Relaxed structures from a DFT study of an adlayer of atomic O on W(110)

They can include metastable forms and reference structures, such as a clean host or a free molecule. Learned potentials proposed many of the starting structures, and made any amorphous part.

A slab (O12W64), relaxed in rev-vdW-DF2 with the first 32 atoms held:
76
Lattice="10.9878 0 0 -3.6626 10.3594 0 0 0 22.5" pbc="T T F"
W 0 0 6
W 2.747 0 6
W 5.494 0 6
W 8.241 0 6
W -0.916 2.59 6
W 1.831 2.59 6
W 4.578 2.59 6
W 7.325 2.59 6
W -1.831 5.18 6
W 0.916 5.18 6
W 3.663 5.18 6
W 6.41 5.18 6
W -2.747 7.769 6
W 0 7.769 6
W 2.747 7.769 6
W 5.494 7.769 6
W 0.916 1.295 8.243
W 3.663 1.295 8.243
W 6.41 1.295 8.243
W 9.156 1.295 8.243
W 0 3.885 8.243
W 2.747 3.885 8.243
W 5.494 3.885 8.243
W 8.241 3.885 8.243
W -0.916 6.475 8.243
W 1.831 6.475 8.243
W 4.578 6.475 8.243
W 7.325 6.475 8.243
W -1.831 9.064 8.243
W 0.916 9.064 8.243
W 3.663 9.064 8.243
W 6.41 9.064 8.243
W -0.897 2.577 10.521
W 1.853 2.572 10.493
W 4.597 2.577 10.521
W 7.347 2.572 10.493
W -1.807 5.166 10.493
W 0.941 5.162 10.475
W 3.687 5.166 10.493
W 6.434 5.162 10.475
W -2.728 7.757 10.52
W 0.022 7.752 10.493
W 2.766 7.757 10.52
W 5.516 7.752 10.493
W -3.638 10.345 10.493
W -0.891 10.342 10.475
W 1.856 10.345 10.493
W 4.603 10.342 10.475
W 1.084 1.177 12.733
W 6.578 1.177 12.733
W 3.737 1.258 12.701
W 9.231 1.258 12.701
W 0.06 3.828 12.701
W 5.554 3.828 12.701
W -0.747 6.356 12.733
W 1.905 6.438 12.701
W 4.746 6.356 12.733
W 7.399 6.438 12.7
W -1.771 9.008 12.7
W 3.723 9.008 12.7
W 2.765 3.872 12.76
W 8.259 3.872 12.76
W 0.935 9.053 12.76
W 6.429 9.053 12.76
O 5.056 0.346 13.922
O 10.55 0.346 13.922
O 1.36 2.889 13.922
O 4.145 2.897 13.887
O 6.854 2.889 13.922
O 9.638 2.897 13.887
O 3.224 5.525 13.922
O 8.717 5.525 13.922
O -0.471 8.069 13.922
O 2.314 8.077 13.886
O 5.023 8.069 13.922
O 7.808 8.077 13.886

A slab (O12W64), relaxed in rev-vdW-DF2 with the first 32 atoms held:
76
Lattice="10.9878 0 0 -3.6626 10.3594 0 0 0 22.5" pbc="T T F"
W 0 0 6
W 2.747 0 6
W 5.494 0 6
W 8.241 0 6
W -0.916 2.59 6
W 1.831 2.59 6
W 4.578 2.59 6
W 7.325 2.59 6
W -1.831 5.18 6
W 0.916 5.18 6
W 3.663 5.18 6
W 6.41 5.18 6
W -2.747 7.769 6
W 0 7.769 6
W 2.747 7.769 6
W 5.494 7.769 6
W 0.916 1.295 8.243
W 3.663 1.295 8.243
W 6.41 1.295 8.243
W 9.156 1.295 8.243
W 0 3.885 8.243
W 2.747 3.885 8.243
W 5.494 3.885 8.243
W 8.241 3.885 8.243
W -0.916 6.475 8.243
W 1.831 6.475 8.243
W 4.578 6.475 8.243
W 7.325 6.475 8.243
W -1.831 9.064 8.243
W 0.916 9.064 8.243
W 3.663 9.064 8.243
W 6.41 9.064 8.243
W -0.896 2.568 10.501
W 1.851 2.568 10.501
W 4.598 2.568 10.501
W 7.345 2.568 10.501
W -1.816 5.167 10.501
W 0.931 5.167 10.501
W 3.678 5.167 10.501
W 6.425 5.167 10.501
W -2.731 7.762 10.51
W 0.016 7.762 10.51
W 2.763 7.762 10.51
W 5.51 7.762 10.51
W -3.642 10.343 10.465
W -0.896 10.343 10.465
W 1.851 10.343 10.465
W 4.598 10.343 10.465
W 1.082 1.24 12.679
W 3.829 1.24 12.679
W 6.576 1.24 12.679
W 9.323 1.24 12.679
W 0.122 3.849 12.742
W 2.869 3.849 12.742
W 5.616 3.849 12.742
W 8.362 3.849 12.742
W -0.879 6.393 12.744
W 1.868 6.393 12.744
W 4.615 6.393 12.744
W 7.362 6.393 12.744
W -1.881 9.041 12.71
W 0.866 9.041 12.71
W 3.613 9.041 12.71
W 6.36 9.041 12.71
O 1.448 2.831 13.906
O 4.195 2.831 13.906
O 6.942 2.831 13.906
O 9.689 2.831 13.906
O -0.549 8.116 13.905
O 2.197 8.116 13.905
O 4.944 8.116 13.905
O 7.691 8.116 13.905
O 0.44 5.489 13.972
O 3.187 5.489 13.972
O 5.934 5.489 13.972
O 8.681 5.489 13.972

A slab (O12W64), relaxed in rev-vdW-DF2 with the first 32 atoms held:
76
Lattice="10.9878 0 0 -3.6626 10.3594 0 0 0 22.5" pbc="T T F"
W 0 0 6
W 2.747 0 6
W 5.494 0 6
W 8.241 0 6
W -0.916 2.59 6
W 1.831 2.59 6
W 4.578 2.59 6
W 7.325 2.59 6
W -1.831 5.18 6
W 0.916 5.18 6
W 3.663 5.18 6
W 6.41 5.18 6
W -2.747 7.769 6
W 0 7.769 6
W 2.747 7.769 6
W 5.494 7.769 6
W 0.916 1.295 8.243
W 3.663 1.295 8.243
W 6.41 1.295 8.243
W 9.156 1.295 8.243
W 0 3.885 8.243
W 2.747 3.885 8.243
W 5.494 3.885 8.243
W 8.241 3.885 8.243
W -0.916 6.475 8.243
W 1.831 6.475 8.243
W 4.578 6.475 8.243
W 7.325 6.475 8.243
W -1.831 9.064 8.243
W 0.916 9.064 8.243
W 3.663 9.064 8.243
W 6.41 9.064 8.243
W -0.894 2.58 10.505
W 1.856 2.577 10.47
W 4.607 2.572 10.512
W 7.347 2.574 10.498
W -1.802 5.161 10.512
W 0.937 5.164 10.498
W 3.684 5.17 10.505
W 6.435 5.167 10.47
W -2.725 7.76 10.505
W 0.025 7.757 10.47
W 2.777 7.751 10.512
W 5.515 7.754 10.499
W -3.633 10.341 10.512
W -0.894 10.344 10.498
W 1.853 10.35 10.505
W 4.603 10.346 10.469
W 0.996 1.245 12.692
W 6.542 1.181 12.745
W 9.226 1.265 12.687
W 0.132 3.771 12.744
W 5.575 3.835 12.692
W 2.817 3.856 12.688
W -0.835 6.425 12.693
W 4.71 6.36 12.745
W 7.394 6.445 12.687
W -1.7 8.95 12.744
W 0.985 9.035 12.688
W 3.743 9.015 12.693
W 3.673 1.275 12.764
W 8.252 3.865 12.765
W 1.841 6.454 12.764
W 6.42 9.044 12.765
O 2.263 0.29 13.932
O 5.042 0.309 13.904
O 10.542 0.356 13.897
O 4.133 2.945 13.896
O 6.841 2.879 13.932
O 9.622 2.898 13.903
O 0.432 5.469 13.933
O 3.212 5.489 13.904
O 8.71 5.535 13.897
O 2.303 8.125 13.897
O 5.01 8.058 13.933
O 7.791 8.078 13.904

A slab (O12W64), relaxed in rev-vdW-DF2 with the first 32 atoms held:
76
Lattice="10.9878 0 0 -3.6626 10.3594 0 0 0 22.5" pbc="T T F"
W 0 0 6
W 2.747 0 6
W 5.494 0 6
W 8.241 0 6
W -0.916 2.59 6
W 1.831 2.59 6
W 4.578 2.59 6
W 7.325 2.59 6
W -1.831 5.18 6
W 0.916 5.18 6
W 3.663 5.18 6
W 6.41 5.18 6
W -2.747 7.769 6
W 0 7.769 6
W 2.747 7.769 6
W 5.494 7.769 6
W 0.916 1.295 8.243
W 3.663 1.295 8.243
W 6.41 1.295 8.243
W 9.156 1.295 8.243
W 0 3.885 8.243
W 2.747 3.885 8.243
W 5.494 3.885 8.243
W 8.241 3.885 8.243
W -0.916 6.475 8.243
W 1.831 6.475 8.243
W 4.578 6.475 8.243
W 7.325 6.475 8.243
W -1.831 9.064 8.243
W 0.916 9.064 8.243
W 3.663 9.064 8.243
W 6.41 9.064 8.243
W -0.903 2.579 10.507
W 1.854 2.582 10.498
W 4.595 2.58 10.515
W 7.339 2.576 10.496
W -1.814 5.168 10.49
W 0.942 5.164 10.474
W 3.684 5.169 10.5
W 6.429 5.167 10.473
W 2.771 7.749 10.52
W 5.518 7.748 10.5
W -2.726 7.757 10.511
W 0.022 7.75 10.467
W -3.636 10.339 10.509
W -0.9 10.343 10.5
W 1.855 10.347 10.502
W 4.604 10.344 10.472
W 1.019 1.236 12.732
W 3.728 1.245 12.739
W 6.549 1.192 12.74
W 9.227 1.259 12.694
W 0.038 3.807 12.689
W 5.533 3.821 12.7
W -0.802 6.381 12.671
W 4.73 6.354 12.746
W 7.401 6.446 12.697
W 1.845 6.471 12.726
W -1.682 8.981 12.747
W 0.99 9.035 12.692
W 3.764 9.029 12.694
W 2.754 3.879 12.765
W 8.234 3.865 12.755
W 6.452 9.054 12.762
O 2.303 0.28 13.947
O 5.071 0.295 13.915
O 10.517 0.346 13.928
O 1.325 2.938 13.943
O 4.127 2.929 13.911
O 6.83 2.885 13.937
O 9.597 2.906 13.892
O 3.193 5.547 13.919
O 8.753 5.544 13.9
O 2.335 8.115 13.874
O 5.032 8.065 13.922
O 7.828 8.071 13.898

A slab (O16W64), relaxed in rev-vdW-DF2 with the first 32 atoms held:
80
Lattice="10.9878 0 0 -3.6626 10.3594 0 0 0 22.5" pbc="T T F"
W 0 0 6
W 2.747 0 6
W 5.494 0 6
W 8.241 0 6
W -0.916 2.59 6
W 1.831 2.59 6
W 4.578 2.59 6
W 7.325 2.59 6
W -1.831 5.18 6
W 0.916 5.18 6
W 3.663 5.18 6
W 6.41 5.18 6
W -2.747 7.769 6
W 0 7.769 6
W 2.747 7.769 6
W 5.494 7.769 6
W 0.916 1.295 8.243
W 3.663 1.295 8.243
W 6.41 1.295 8.243
W 9.156 1.295 8.243
W 0 3.885 8.243
W 2.747 3.885 8.243
W 5.494 3.885 8.243
W 8.241 3.885 8.243
W -0.916 6.475 8.243
W 1.831 6.475 8.243
W 4.578 6.475 8.243
W 7.325 6.475 8.243
W -1.831 9.064 8.243
W 0.916 9.064 8.243
W 3.663 9.064 8.243
W 6.41 9.064 8.243
W 2.707 0 10.537
W 5.454 0 10.537
W 8.201 0 10.537
W 10.948 0 10.537
W -0.856 2.568 10.508
W 1.891 2.568 10.507
W 4.638 2.568 10.507
W 7.385 2.568 10.507
W -1.754 5.178 10.467
W 0.993 5.178 10.467
W 3.74 5.178 10.467
W 6.487 5.178 10.466
W -0.007 7.755 10.479
W 2.741 7.756 10.479
W 5.487 7.756 10.479
W 8.234 7.755 10.479
W 0.353 3.895 12.653
W 3.101 3.896 12.653
W 5.847 3.895 12.653
W 8.595 3.896 12.653
W -0.79 6.404 12.736
W 1.957 6.404 12.736
W 4.704 6.404 12.736
W 7.451 6.404 12.736
W -1.925 8.934 12.718
W 0.822 8.934 12.718
W 3.568 8.934 12.718
W 6.316 8.934 12.718
W 0.398 1.239 12.934
W 3.144 1.239 12.934
W 5.891 1.239 12.934
W 8.638 1.24 12.934
O 1.739 2.663 13.764
O 4.486 2.662 13.765
O 7.233 2.663 13.764
O 9.98 2.663 13.764
O 0.562 5.483 13.945
O 3.309 5.484 13.945
O 6.056 5.483 13.945
O 8.803 5.484 13.945
O -0.588 8.041 13.946
O 2.159 8.042 13.946
O 4.906 8.042 13.946
O 7.652 8.041 13.946
O 1.774 0.169 13.985
O 4.521 0.17 13.985
O 7.268 0.17 13.985
O 10.014 0.17 13.985

A slab (O16W64), relaxed in rev-vdW-DF2 with the first 32 atoms held:
80
Lattice="10.9878 0 0 -3.6626 10.3594 0 0 0 22.5" pbc="T T F"
W 0 0 6
W 2.747 0 6
W 5.494 0 6
W 8.241 0 6
W -0.916 2.59 6
W 1.831 2.59 6
W 4.578 2.59 6
W 7.325 2.59 6
W -1.831 5.18 6
W 0.916 5.18 6
W 3.663 5.18 6
W 6.41 5.18 6
W -2.747 7.769 6
W 0 7.769 6
W 2.747 7.769 6
W 5.494 7.769 6
W 0.916 1.295 8.243
W 3.663 1.295 8.243
W 6.41 1.295 8.243
W 9.156 1.295 8.243
W 0 3.885 8.243
W 2.747 3.885 8.243
W 5.494 3.885 8.243
W 8.241 3.885 8.243
W -0.916 6.475 8.243
W 1.831 6.475 8.243
W 4.578 6.475 8.243
W 7.325 6.475 8.243
W -1.831 9.064 8.243
W 0.916 9.064 8.243
W 3.663 9.064 8.243
W 6.41 9.064 8.243
W -0.892 2.573 10.5
W 1.855 2.573 10.501
W 4.602 2.573 10.5
W 7.349 2.573 10.5
W -1.807 5.163 10.5
W 0.939 5.163 10.5
W 3.687 5.162 10.5
W 6.433 5.163 10.5
W -2.723 7.753 10.5
W 0.024 7.753 10.5
W 2.771 7.753 10.5
W 5.518 7.753 10.5
W -3.639 10.342 10.5
W -0.891 10.343 10.5
W 1.855 10.342 10.501
W 4.602 10.342 10.5
W 1.009 1.229 12.738
W 3.755 1.23 12.738
W 6.503 1.229 12.738
W 9.249 1.229 12.737
W 0.093 3.819 12.737
W 2.84 3.818 12.739
W 5.587 3.819 12.737
W 8.334 3.819 12.739
W -0.823 6.409 12.739
W 1.924 6.409 12.737
W 4.671 6.409 12.739
W 7.418 6.409 12.738
W -1.739 8.998 12.738
W 1.009 8.999 12.738
W 3.756 8.998 12.737
W 6.502 8.999 12.738
O 2.325 0.298 13.935
O 5.072 0.298 13.935
O 7.82 0.298 13.934
O 10.566 0.298 13.935
O 1.409 2.888 13.936
O 4.157 2.887 13.935
O 6.903 2.889 13.935
O 9.651 2.888 13.935
O 0.495 5.477 13.935
O 3.241 5.478 13.935
O 5.988 5.478 13.935
O 8.735 5.479 13.935
O -0.422 8.068 13.935
O 2.326 8.067 13.935
O 5.072 8.068 13.935
O 7.82 8.068 13.935

A slab (O18W64), relaxed in rev-vdW-DF2 with the first 32 atoms held:
82
Lattice="10.9878 0 0 -3.6626 10.3594 0 0 0 22.5" pbc="T T F"
W 0 0 6
W 2.747 0 6
W 5.494 0 6
W 8.241 0 6
W -0.916 2.59 6
W 1.831 2.59 6
W 4.578 2.59 6
W 7.325 2.59 6
W -1.831 5.18 6
W 0.916 5.18 6
W 3.663 5.18 6
W 6.41 5.18 6
W -2.747 7.769 6
W 0 7.769 6
W 2.747 7.769 6
W 5.494 7.769 6
W 0.916 1.295 8.243
W 3.663 1.295 8.243
W 6.41 1.295 8.243
W 9.156 1.295 8.243
W 0 3.885 8.243
W 2.747 3.885 8.243
W 5.494 3.885 8.243
W 8.241 3.885 8.243
W -0.916 6.475 8.243
W 1.831 6.475 8.243
W 4.578 6.475 8.243
W 7.325 6.475 8.243
W -1.831 9.064 8.243
W 0.916 9.064 8.243
W 3.663 9.064 8.243
W 6.41 9.064 8.243
W -1.806 5.163 10.45
W -0.887 2.573 10.472
W 1.811 2.604 10.459
W 7.333 2.58 10.492
W 0.943 5.159 10.472
W 3.694 5.165 10.487
W 6.436 5.171 10.491
W -2.731 7.747 10.491
W 0.013 7.766 10.491
W 2.759 7.757 10.498
W 5.501 7.765 10.489
W -3.639 10.336 10.486
W 1.857 10.341 10.511
W 4.594 10.354 10.498
W 4.636 2.546 10.566
W -0.857 10.314 10.555
O 2.962 1.809 12.081
W 0.96 1.104 12.746
W 9.24 1.258 12.7
W 0.144 3.785 12.702
W 2.945 3.913 12.747
W 8.394 3.861 12.68
W -0.841 6.342 12.679
W 1.895 6.411 12.7
W 7.403 6.422 12.726
W 4.673 6.454 12.712
W 6.462 8.985 12.711
W 5.643 3.904 12.756
W -1.797 8.923 12.752
W 0.935 9.022 12.849
W 3.665 9.066 12.784
W 6.46 1.295 12.85
O 1.512 2.819 13.832
O 7.889 0.32 13.911
O 10.516 0.326 13.909
W 4.005 1.057 13.947
O 9.698 2.905 13.888
O 7.041 3.091 13.916
O 0.494 5.43 13.888
O 3.2 5.522 13.913
O 8.733 5.481 13.911
O -0.566 7.875 13.913
O 2.328 7.998 13.91
O 7.737 8.049 13.95
O 5.012 8.112 13.917
O 5.981 5.567 13.953
O 2.101 0.191 14.064
O 4.189 3.141 14.065
O 5.672 1.308 14.665
O 0.659 9.759 14.664

A slab (O18W64), relaxed in rev-vdW-DF2 with the first 32 atoms held:
82
Lattice="10.9878 0 0 -3.6626 10.3594 0 0 0 22.5" pbc="T T F"
W 0 0 6
W 2.747 0 6
W 5.494 0 6
W 8.241 0 6
W -0.916 2.59 6
W 1.831 2.59 6
W 4.578 2.59 6
W 7.325 2.59 6
W -1.831 5.18 6
W 0.916 5.18 6
W 3.663 5.18 6
W 6.41 5.18 6
W -2.747 7.769 6
W 0 7.769 6
W 2.747 7.769 6
W 5.494 7.769 6
W 0.916 1.295 8.243
W 3.663 1.295 8.243
W 6.41 1.295 8.243
W 9.156 1.295 8.243
W 0 3.885 8.243
W 2.747 3.885 8.243
W 5.494 3.885 8.243
W 8.241 3.885 8.243
W -0.916 6.475 8.243
W 1.831 6.475 8.243
W 4.578 6.475 8.243
W 7.325 6.475 8.243
W -1.831 9.064 8.243
W 0.916 9.064 8.243
W 3.663 9.064 8.243
W 6.41 9.064 8.243
W -0.876 2.598 10.432
W 4.576 10.287 10.392
W 1.839 2.595 10.525
W 4.606 2.594 10.524
W 7.313 2.608 10.49
W 3.682 5.166 10.491
W 6.445 5.184 10.481
W 5.514 7.738 10.466
W -2.726 7.766 10.483
W 0.031 7.759 10.488
W 2.744 7.771 10.48
W -3.645 10.35 10.483
W -0.925 10.349 10.468
W 5.496 0.045 10.554
W 0.93 5.143 10.576
W -1.771 5.171 10.563
O 7.738 2.34 12.44
W 9.144 0.983 12.546
W 3.483 1.124 12.701
W 2.957 3.881 12.702
W 1.972 6.453 12.734
W 4.677 6.47 12.714
W 6.426 8.944 12.705
W -1.822 9.021 12.69
W 0.917 9.012 12.744
W 3.664 9.05 12.679
W 0.788 1.435 12.842
W 5.764 4.088 12.773
W -0.725 6.507 12.804
W 7.512 6.487 12.763
W 6.026 1.38 13.025
W 8.667 4.072 13.168
O -0.761 2.728 13.278
O 7.513 0.35 13.84
O 4.569 2.661 13.765
O 10.366 0.261 13.89
O 2.035 0.363 13.907
O 3.283 5.521 13.937
O 4.968 8.134 13.903
O 2.281 8.151 13.925
O 7.762 8.162 13.95
O 4.724 0.219 14.044
O 1.524 3.062 14.029
O 6.02 5.75 13.966
O -0.505 8.203 13.968
O 7.169 3.635 14.239
O 8.819 5.824 14.152
O 0.676 5.952 14.277
W -0.015 4.199 14.488
O -0.497 3.933 16.1

A slab (O18W64), relaxed in rev-vdW-DF2 with the first 32 atoms held:
82
Lattice="10.9878 0 0 -3.6626 10.3594 0 0 0 22.5" pbc="T T F"
W 0 0 6
W 2.747 0 6
W 5.494 0 6
W 8.241 0 6
W -0.916 2.59 6
W 1.831 2.59 6
W 4.578 2.59 6
W 7.325 2.59 6
W -1.831 5.18 6
W 0.916 5.18 6
W 3.663 5.18 6
W 6.41 5.18 6
W -2.747 7.769 6
W 0 7.769 6
W 2.747 7.769 6
W 5.494 7.769 6
W 0.916 1.295 8.243
W 3.663 1.295 8.243
W 6.41 1.295 8.243
W 9.156 1.295 8.243
W 0 3.885 8.243
W 2.747 3.885 8.243
W 5.494 3.885 8.243
W 8.241 3.885 8.243
W -0.916 6.475 8.243
W 1.831 6.475 8.243
W 4.578 6.475 8.243
W 7.325 6.475 8.243
W -1.831 9.064 8.243
W 0.916 9.064 8.243
W 3.663 9.064 8.243
W 6.41 9.064 8.243
W 2.749 0 10.488
W 5.485 -0.001 10.48
W -0.86 2.611 10.475
W 1.858 2.603 10.486
W 4.597 2.601 10.501
W 7.312 2.626 10.455
W -1.795 5.192 10.538
W 3.671 5.165 10.482
W 6.428 5.158 10.518
W 5.519 7.735 10.481
W -2.717 7.764 10.504
W 0.023 7.769 10.486
W 2.756 7.757 10.475
W -3.649 10.349 10.5
W 4.589 10.304 10.45
W 0.914 5.161 10.56
O 7.817 2.344 12.423
W 9.173 0.958 12.692
W 6.328 1.07 12.678
W 3.685 1.289 12.721
O -0.715 2.714 12.733
W 2.88 3.904 12.703
W 4.686 6.401 12.719
W 1.953 6.458 12.739
W 3.694 8.934 12.716
W 6.465 8.921 12.726
W 0.945 9 12.722
W -1.78 9.072 12.716
W 0.954 1.381 12.753
W -0.735 6.522 12.798
W 7.508 6.451 12.774
W 5.652 3.917 12.858
W 8.656 4.064 13.145
O 4.989 0.31 13.925
O 7.722 0.268 13.923
O 10.504 0.295 13.93
O 2.222 0.393 13.883
O 4.174 2.903 13.918
O 6.007 5.624 13.945
O 5.021 8.053 13.928
O 7.805 8.136 13.946
O 1.459 2.962 14.049
O 3.255 5.536 13.953
O 2.29 8.133 13.955
O -0.47 8.229 13.97
O 7.201 3.611 14.232
O 8.828 5.801 14.15
O 0.626 5.959 14.273
W 0.009 4.173 14.367
O -0.483 3.934 15.982

A slab (O18W64), relaxed in rev-vdW-DF2 with the first 32 atoms held:
82
Lattice="10.9878 0 0 -3.6626 10.3594 0 0 0 22.5" pbc="T T F"
W 0 0 6
W 2.747 0 6
W 5.494 0 6
W 8.241 0 6
W -0.916 2.59 6
W 1.831 2.59 6
W 4.578 2.59 6
W 7.325 2.59 6
W -1.831 5.18 6
W 0.916 5.18 6
W 3.663 5.18 6
W 6.41 5.18 6
W -2.747 7.769 6
W 0 7.769 6
W 2.747 7.769 6
W 5.494 7.769 6
W 0.916 1.295 8.243
W 3.663 1.295 8.243
W 6.41 1.295 8.243
W 9.156 1.295 8.243
W 0 3.885 8.243
W 2.747 3.885 8.243
W 5.494 3.885 8.243
W 8.241 3.885 8.243
W -0.916 6.475 8.243
W 1.831 6.475 8.243
W 4.578 6.475 8.243
W 7.325 6.475 8.243
W -1.831 9.064 8.243
W 0.916 9.064 8.243
W 3.663 9.064 8.243
W 6.41 9.064 8.243
W -0.875 2.597 10.433
W 4.577 10.287 10.392
W 1.84 2.595 10.525
W 4.607 2.594 10.524
W 7.314 2.608 10.49
W 3.683 5.165 10.491
W 6.446 5.183 10.481
W 5.514 7.738 10.466
W -2.725 7.766 10.483
W 0.032 7.758 10.487
W 2.745 7.771 10.481
W -3.644 10.349 10.483
W -0.924 10.349 10.468
W 5.497 0.045 10.554
W 0.931 5.142 10.577
W -1.77 5.17 10.564
O 7.739 2.342 12.441
W 9.145 0.983 12.547
W 3.484 1.123 12.7
W 2.96 3.881 12.703
W 1.974 6.452 12.734
W 4.679 6.469 12.713
W 6.428 8.943 12.705
W -1.82 9.02 12.689
W 0.919 9.011 12.744
W 3.666 9.049 12.679
W 0.789 1.437 12.844
W 5.768 4.087 12.774
W -0.723 6.506 12.804
W 7.514 6.487 12.762
W 6.027 1.38 13.024
W 8.672 4.072 13.173
O -0.762 2.724 13.293
O 7.513 0.349 13.84
O 4.571 2.661 13.765
O 10.367 0.259 13.889
O 2.036 0.363 13.906
O 3.285 5.521 13.938
O 4.97 8.133 13.903
O 2.283 8.151 13.925
O 7.763 8.162 13.949
O 4.725 0.218 14.043
O 1.527 3.062 14.031
O 6.022 5.75 13.966
O -0.504 8.203 13.968
O 7.174 3.636 14.242
O 8.821 5.826 14.152
O 0.679 5.952 14.277
W -0.01 4.199 14.494
O -0.49 3.938 16.107

A slab (O20W64), relaxed in rev-vdW-DF2 with the first 32 atoms held:
84
Lattice="10.9878 0 0 -3.6626 10.3594 0 0 0 22.5" pbc="T T F"
W 0 0 6
W 2.747 0 6
W 5.494 0 6
W 8.241 0 6
W -0.916 2.59 6
W 1.831 2.59 6
W 4.578 2.59 6
W 7.325 2.59 6
W -1.831 5.18 6
W 0.916 5.18 6
W 3.663 5.18 6
W 6.41 5.18 6
W -2.747 7.769 6
W 0 7.769 6
W 2.747 7.769 6
W 5.494 7.769 6
W 0.916 1.295 8.243
W 3.663 1.295 8.243
W 6.41 1.295 8.243
W 9.156 1.295 8.243
W 0 3.885 8.243
W 2.747 3.885 8.243
W 5.494 3.885 8.243
W 8.241 3.885 8.243
W -0.916 6.475 8.243
W 1.831 6.475 8.243
W 4.578 6.475 8.243
W 7.325 6.475 8.243
W -1.831 9.064 8.243
W 0.916 9.064 8.243
W 3.663 9.064 8.243
W 6.41 9.064 8.243
W 7.289 2.54 10.45
W 6.373 5.129 10.45
W 5.458 7.719 10.45
W 4.542 10.309 10.45
W 0.009 0.02 10.463
W -0.907 2.61 10.463
W 1.855 2.551 10.487
W 0.94 5.141 10.487
W -1.822 5.2 10.463
W 0.024 7.731 10.487
W -2.738 7.79 10.463
W -0.891 10.321 10.487
W 4.578 2.568 10.553
W 3.662 5.158 10.552
W 2.746 7.748 10.552
W 1.831 10.338 10.552
W 9.25 1.554 12.642
O 7.258 2.32 12.589
W 8.334 4.143 12.642
O 6.342 4.91 12.589
W 7.418 6.733 12.642
O 5.426 7.499 12.589
W 6.503 9.323 12.642
O 4.511 10.089 12.589
W 1.016 1.289 12.706
W 0.1 3.879 12.706
W -0.816 6.468 12.706
W -1.731 9.058 12.706
W 3.779 1.004 12.816
W 2.864 3.594 12.816
W 1.948 6.184 12.816
W 1.032 8.773 12.816
W 6.467 0.525 13.532
W 5.551 3.114 13.532
W 4.635 5.704 13.532
W 3.72 8.294 13.532
O 10.438 0.533 13.898
O 9.523 3.123 13.898
O 8.607 5.713 13.898
O 7.691 8.303 13.898
O 2.218 0.279 13.956
O 1.303 2.869 13.955
O 0.387 5.46 13.955
O -0.528 8.049 13.955
O 3.836 2.498 14.233
O 2.92 5.088 14.233
O 2.005 7.679 14.233
O 1.089 10.268 14.233
O 6.353 1.95 14.848
O 5.435 4.539 14.849
O 4.521 7.129 14.849
O 3.605 9.719 14.849

A slab (O20W64), relaxed in rev-vdW-DF2 with the first 32 atoms held:
84
Lattice="10.9878 0 0 -3.6626 10.3594 0 0 0 22.5" pbc="T T F"
W 0 0 6
W 2.747 0 6
W 5.494 0 6
W 8.241 0 6
W -0.916 2.59 6
W 1.831 2.59 6
W 4.578 2.59 6
W 7.325 2.59 6
W -1.831 5.18 6
W 0.916 5.18 6
W 3.663 5.18 6
W 6.41 5.18 6
W -2.747 7.769 6
W 0 7.769 6
W 2.747 7.769 6
W 5.494 7.769 6
W 0.916 1.295 8.243
W 3.663 1.295 8.243
W 6.41 1.295 8.243
W 9.156 1.295 8.243
W 0 3.885 8.243
W 2.747 3.885 8.243
W 5.494 3.885 8.243
W 8.241 3.885 8.243
W -0.916 6.475 8.243
W 1.831 6.475 8.243
W 4.578 6.475 8.243
W 7.325 6.475 8.243
W -1.831 9.064 8.243
W 0.916 9.064 8.243
W 3.663 9.064 8.243
W 6.41 9.064 8.243
W 2.688 7.745 10.429
W 8.181 7.745 10.429
W 0.015 0.001 10.514
W 2.765 0.006 10.501
W 5.509 0.002 10.514
W 8.259 0.006 10.501
W -0.806 2.627 10.487
W 1.933 2.63 10.544
W 4.688 2.627 10.485
W 7.428 2.63 10.545
W 0.875 5.148 10.482
W 3.626 5.141 10.521
W 6.368 5.149 10.482
W 9.121 5.141 10.52
W -0.053 7.756 10.454
W 5.44 7.755 10.454
W 1.79 6.411 12.633
W 7.282 6.413 12.632
W -0.988 6.454 12.644
W 4.505 6.453 12.646
W 1.26 1.301 12.742
W 6.753 1.3 12.742
W 3.977 1.458 12.682
W 9.473 1.453 12.683
W -2.098 8.973 12.695
W 3.397 8.972 12.694
W 0.642 9.079 12.754
W 6.136 9.076 12.753
W 0.152 3.964 13.163
W 5.647 3.966 13.164
W 2.895 3.964 13.698
W 8.389 3.963 13.673
O 1.929 8.048 13.822
O 7.425 8.048 13.824
O -0.063 2.121 13.919
O 5.432 2.123 13.919
O 0.359 5.819 13.918
O 5.854 5.82 13.919
O -0.765 8.059 13.861
O 4.729 8.059 13.861
O 8.168 2.015 14.048
O 3.109 5.932 14.042
O 8.604 5.929 14.035
O 0.486 10.354 14.045
O 5.98 10.351 14.046
O 2.674 2.015 14.055
O -2.268 10.267 14.063
O 3.228 10.265 14.063
O -1.155 3.971 14.767
O 1.433 3.96 14.77
O 4.346 3.973 14.777
O 6.935 3.959 14.761
